Relaxed structures: Fm-3m Li2S(111) on P-3m1 CaZn2P2(0001)

7 cells of Li2S(111) on 7 of CaZn2P2(0001), with [1-32] along [5-4-10]; the film is strained by +0.0% and +0.0% in the plane and +0.1% along its normal. The learned potential PET-MAD placed the film on the substrate, for up to three pairs of terminations. DFT then relaxed up to 6 Å on each side of the interface, with the rest of the substrate held and the rest of the film rigid, and the same atoms of each slab alone.

The interface (28 Ca, 84 Li, 56 P, 42 S and 56 Zn atoms), relaxed in r2SCAN+rVV10:
266
Lattice="-2.0019 10.402 0 -8.0074 -6.9347 0 0 0 60.48" pbc="T T F"
Zn -8.009 -2.311 7.812
Zn -4.005 -2.311 7.812
Zn -6.007 1.157 7.812
Zn -2.003 1.157 7.812
Zn -8.009 4.624 7.812
Zn -4.005 4.624 7.812
Zn -2.003 8.091 7.812
P -8.01 -4.623 8.168
P -6.008 -1.156 8.168
P -2.005 -1.156 8.168
P -8.01 2.311 8.168
P -4.006 2.312 8.168
P -6.008 5.779 8.168
P -2.005 5.779 8.168
Ca -6.006 -3.468 10.081
Ca -8.008 0 10.081
Ca -4.005 0 10.081
Ca -0.001 0 10.081
Ca -6.006 3.467 10.081
Ca -2.003 3.467 10.081
Ca -4.005 6.935 10.081
P -8.008 -2.312 11.851
P -4.004 -2.312 11.851
P -6.006 1.155 11.851
P -2.002 1.155 11.851
P -8.008 4.622 11.851
P -4.004 4.622 11.851
P -2.002 8.09 11.851
Zn -8.007 -4.623 12.548
Zn -6.006 -1.156 12.548
Zn -2.002 -1.156 12.548
Zn -8.007 2.311 12.548
Zn -4.004 2.312 12.548
Zn -6.006 5.779 12.548
Zn -2.002 5.779 12.548
Zn -8.007 -2.312 14.356
Zn -4.004 -2.312 14.356
Zn -6.006 1.156 14.356
Zn -2.002 1.156 14.356
Zn -8.007 4.623 14.356
Zn -4.004 4.623 14.356
Zn -2.002 8.09 14.356
P -8.007 -4.623 15.06
P -6.006 -1.156 15.06
P -2.002 -1.156 15.06
P -8.007 2.311 15.06
P -4.004 2.312 15.06
P -6.006 5.779 15.06
P -2.002 5.779 15.06
Ca -6.006 -3.467 16.847
Ca -8.007 0 16.847
Ca -4.004 0 16.847
Ca 0 0 16.847
Ca -6.006 3.467 16.847
Ca -2.002 3.467 16.847
Ca -4.004 6.935 16.847
P -8.007 -2.312 18.633
P -4.004 -2.312 18.633
P -6.006 1.156 18.633
P -2.002 1.156 18.633
P -8.007 4.623 18.633
P -4.004 4.623 18.633
P -2.002 8.09 18.633
Zn -8.007 -4.623 19.338
Zn -6.006 -1.156 19.338
Zn -2.002 -1.156 19.338
Zn -8.007 2.311 19.338
Zn -4.004 2.312 19.338
Zn -6.006 5.779 19.338
Zn -2.002 5.779 19.338
Zn -8.007 -2.312 21.146
Zn -4.004 -2.312 21.146
Zn -6.006 1.156 21.146
Zn -2.002 1.156 21.146
Zn -8.007 4.623 21.146
Zn -4.004 4.623 21.146
Zn -2.002 8.09 21.146
P -8.007 -4.623 21.85
P -6.006 -1.156 21.85
P -2.002 -1.156 21.85
P -8.007 2.311 21.85
P -4.004 2.312 21.85
P -6.006 5.779 21.85
P -2.002 5.779 21.85
Ca -6.006 -3.467 23.637
Ca -8.007 0 23.637
Ca -4.004 0 23.637
Ca 0 0 23.637
Ca -6.006 3.467 23.637
Ca -2.002 3.467 23.637
Ca -4.004 6.935 23.637
P -8.007 -2.312 25.423
P -4.004 -2.312 25.423
P -6.006 1.156 25.423
P -2.002 1.156 25.423
P -8.007 4.623 25.423
P -4.004 4.623 25.423
P -2.002 8.09 25.423
Zn -8.007 -4.623 26.128
Zn -6.006 -1.156 26.128
Zn -2.002 -1.156 26.128
Zn -8.007 2.311 26.128
Zn -4.004 2.312 26.128
Zn -6.006 5.779 26.128
Zn -2.002 5.779 26.128
Zn -8.007 -2.312 27.936
Zn -4.004 -2.312 27.936
Zn -6.006 1.156 27.936
Zn -2.002 1.156 27.936
Zn -8.007 4.623 27.936
Zn -4.004 4.623 27.936
Zn -2.002 8.09 27.936
P -7.998 -4.623 28.627
P -6.009 -1.166 28.628
P -2.003 -1.155 28.639
P -8.005 2.311 28.638
P -4.004 2.311 28.644
P -6.012 5.786 28.628
P -2.003 5.777 28.639
Ca -7.999 -6.901 30.396
Ca -7.979 -0.026 30.397
Ca -4.048 -0.02 30.385
Ca -1.966 3.437 30.384
Ca -6.001 3.512 30.386
Ca -4.042 6.922 30.397
Ca -6.009 -3.471 30.463
P -2.001 8.093 32.223
P -8.04 -2.429 32.28
P -4.091 -2.243 32.281
P -6.022 1.131 32.274
P -1.98 1.141 32.269
P -7.905 4.649 32.275
P -4.015 4.655 32.275
Zn -4 2.315 32.518
Zn -2.057 -1.173 32.566
Zn -7.987 2.353 32.573
Zn -1.968 5.746 32.563
Zn -7.94 -4.792 32.994
Zn -6.179 -1.151 32.988
Zn -5.924 5.909 32.998
Li -8.43 -2.931 34.848
Li -4.346 -1.734 34.849
Li -7.34 4.545 34.844
Li -0.908 -0.194 34.929
Li -7.747 0.784 34.921
Li -3.477 6.177 34.91
Li -4.049 2.249 35.202
S -7.571 -5.22 35.546
S -6.753 -1.327 35.548
S -5.793 6.417 35.551
S -3.147 0.091 35.813
S -6.372 2.578 35.809
S -2.61 4.107 35.814
S -2.044 8.033 35.819
Li -6.042 -3.51 36.389
Li -5.442 0.425 36.543
Li -1.75 1.968 36.539
Li -4.934 4.388 36.541
Li -8.64 2.876 36.58
Li -1.22 5.932 36.587
Li -4.28 8.366 36.579
Li -7.493 -5.306 38.144
Li -6.869 -1.365 38.145
Li -5.771 6.522 38.148
Li -3.173 0.103 38.198
Li -6.346 2.587 38.197
Li -2.611 4.085 38.2
Li -2.042 8.038 38.213
S -6.044 -3.518 38.924
S -5.475 0.437 39.009
S -1.746 1.93 39.009
S -8.637 2.949 39.007
S -4.907 4.411 39.009
S -1.151 5.892 39.009
S -4.345 8.339 39.008
Li -8.333 -3.189 39.816
Li -4.615 -1.703 39.816
Li -0.897 -0.217 39.816
Li -7.761 0.773 39.816
Li -4.043 2.259 39.816
Li -7.189 4.736 39.816
Li -3.471 6.222 39.816
Li -6.045 -3.52 41.451
Li -5.473 0.443 41.451
Li -1.755 1.929 41.451
Li -8.619 2.92 41.451
Li -4.901 4.406 41.451
Li -1.183 5.892 41.451
Li -4.329 8.368 41.451
S -8.333 -3.189 42.268
S -4.615 -1.703 42.268
S -0.897 -0.217 42.268
S -7.761 0.773 42.268
S -4.043 2.259 42.268
S -7.189 4.736 42.268
S -3.471 6.222 42.268
Li -7.475 -5.336 43.086
Li -6.903 -1.373 43.086
Li -3.185 0.113 43.086
Li -6.331 2.59 43.086
Li -2.613 4.076 43.086
Li -5.759 6.552 43.086
Li -2.041 8.038 43.086
Li -8.333 -3.189 44.721
Li -4.615 -1.703 44.721
Li -0.897 -0.217 44.721
Li -7.761 0.773 44.721
Li -4.043 2.259 44.721
Li -7.189 4.736 44.721
Li -3.471 6.222 44.721
S -7.475 -5.336 45.539
S -6.903 -1.373 45.539
S -3.185 0.113 45.539
S -6.331 2.59 45.539
S -2.613 4.076 45.539
S -5.759 6.552 45.539
S -2.041 8.038 45.539
Li -6.045 -3.52 46.356
Li -5.473 0.443 46.356
Li -1.755 1.929 46.356
Li -8.619 2.92 46.356
Li -4.901 4.406 46.356
Li -1.183 5.892 46.356
Li -4.329 8.368 46.356
Li -7.475 -5.336 47.992
Li -6.903 -1.373 47.992
Li -3.185 0.113 47.992
Li -6.331 2.59 47.992
Li -2.613 4.076 47.992
Li -5.759 6.552 47.992
Li -2.041 8.038 47.992
S -6.045 -3.519 48.791
S -5.473 0.444 48.791
S -1.755 1.93 48.791
S -8.618 2.921 48.791
S -4.901 4.407 48.791
S -1.183 5.893 48.791
S -4.329 8.369 48.791
Li -8.334 -3.19 49.619
Li -4.616 -1.704 49.619
Li -0.898 -0.218 49.619
Li -7.762 0.773 49.619
Li -4.044 2.259 49.619
Li -7.19 4.735 49.619
Li -3.472 6.222 49.619
Li -6.047 -3.517 51.231
Li -5.475 0.446 51.231
Li -1.757 1.932 51.231
Li -8.621 2.923 51.231
Li -4.903 4.409 51.231
Li -1.185 5.895 51.231
Li -4.331 8.371 51.231
S -8.335 -3.187 52.075
S -4.617 -1.701 52.075
S -0.899 -0.215 52.075
S -7.763 0.775 52.075
S -4.045 2.261 52.075
S -7.191 4.738 52.075
S -3.473 6.224 52.075
Li -7.478 -5.334 52.734
Li -6.906 -1.371 52.734
Li -3.189 0.114 52.734
Li -6.334 2.591 52.734
Li -2.617 4.077 52.734
Li -5.762 6.554 52.734
Li -2.045 8.04 52.734

The strained slab of Fm-3m Li2S(111) alone (84 Li and 42 S atoms), relaxed in r2SCAN+rVV10:
126
Lattice="-2.0019 10.402 0 -8.0074 -6.9347 0 0 0 30.72" pbc="T T F"
Li -8.333 -3.188 6.529
Li -4.615 -1.703 6.529
Li -0.897 -0.217 6.529
Li -7.76 0.773 6.528
Li -4.043 2.26 6.529
Li -7.189 4.736 6.529
Li -3.471 6.222 6.529
S -7.475 -5.336 7.188
S -6.902 -1.374 7.189
S -3.185 0.112 7.189
S -6.33 2.589 7.189
S -2.613 4.075 7.189
S -5.76 6.552 7.188
S -2.04 8.038 7.189
Li -6.046 -3.522 8.032
Li -5.472 0.442 8.033
Li -1.756 1.927 8.033
Li -8.619 2.919 8.033
Li -4.901 4.405 8.032
Li -1.183 5.891 8.034
Li -4.331 8.367 8.033
Li -7.479 -5.338 9.646
Li -6.904 -1.376 9.646
Li -3.185 0.109 9.649
Li -6.331 2.587 9.646
Li -2.614 4.075 9.648
Li -5.759 6.551 9.645
Li -2.042 8.037 9.646
S -6.046 -3.522 10.474
S -5.473 0.441 10.474
S -1.756 1.926 10.474
S -8.62 2.917 10.474
S -4.902 4.403 10.474
S -1.184 5.889 10.474
S -4.33 8.366 10.473
Li -8.334 -3.193 11.273
Li -4.617 -1.707 11.273
Li -0.899 -0.221 11.273
Li -7.762 0.77 11.273
Li -4.045 2.256 11.273
Li -7.19 4.732 11.273
Li -3.473 6.218 11.273
Li -6.046 -3.523 12.909
Li -5.474 0.44 12.909
Li -1.757 1.926 12.909
Li -8.62 2.916 12.909
Li -4.902 4.402 12.909
Li -1.185 5.888 12.909
Li -4.33 8.365 12.909
S -8.334 -3.193 13.726
S -4.617 -1.707 13.726
S -0.899 -0.221 13.726
S -7.762 0.77 13.726
S -4.045 2.256 13.726
S -7.19 4.732 13.726
S -3.473 6.218 13.726
Li -7.476 -5.339 14.544
Li -6.904 -1.377 14.544
Li -3.187 0.109 14.544
Li -6.332 2.586 14.544
Li -2.615 4.072 14.544
Li -5.76 6.549 14.544
Li -2.043 8.035 14.544
Li -8.334 -3.193 16.179
Li -4.617 -1.707 16.179
Li -0.899 -0.221 16.179
Li -7.762 0.77 16.179
Li -4.045 2.256 16.179
Li -7.19 4.732 16.179
Li -3.473 6.218 16.179
S -7.476 -5.339 16.997
S -6.904 -1.377 16.997
S -3.187 0.109 16.997
S -6.332 2.586 16.997
S -2.615 4.072 16.997
S -5.76 6.549 16.997
S -2.043 8.035 16.997
Li -6.046 -3.523 17.814
Li -5.474 0.44 17.814
Li -1.757 1.926 17.814
Li -8.62 2.916 17.814
Li -4.902 4.402 17.814
Li -1.185 5.888 17.814
Li -4.33 8.365 17.814
Li -7.476 -5.339 19.449
Li -6.904 -1.377 19.449
Li -3.187 0.109 19.449
Li -6.332 2.586 19.449
Li -2.615 4.072 19.449
Li -5.76 6.549 19.449
Li -2.043 8.035 19.449
S -6.046 -3.522 20.249
S -5.474 0.44 20.249
S -1.756 1.926 20.249
S -8.62 2.917 20.249
S -4.902 4.403 20.249
S -1.185 5.889 20.249
S -4.33 8.366 20.249
Li -8.336 -3.194 21.077
Li -4.618 -1.708 21.077
Li -0.9 -0.221 21.077
Li -7.764 0.769 21.077
Li -4.046 2.255 21.077
Li -7.192 4.732 21.077
Li -3.474 6.218 21.077
Li -6.049 -3.52 22.688
Li -5.477 0.442 22.688
Li -1.759 1.928 22.688
Li -8.623 2.919 22.688
Li -4.905 4.405 22.688
Li -1.187 5.891 22.688
Li -4.333 8.368 22.688
S -8.336 -3.191 23.532
S -4.619 -1.705 23.532
S -0.901 -0.219 23.532
S -7.765 0.772 23.532
S -4.047 2.258 23.532
S -7.193 4.734 23.532
S -3.475 6.22 23.532
Li -7.48 -5.338 24.192
Li -6.908 -1.375 24.192
Li -3.19 0.111 24.192
Li -6.336 2.587 24.192
Li -2.618 4.073 24.192
Li -5.764 6.55 24.192
Li -2.046 8.036 24.192
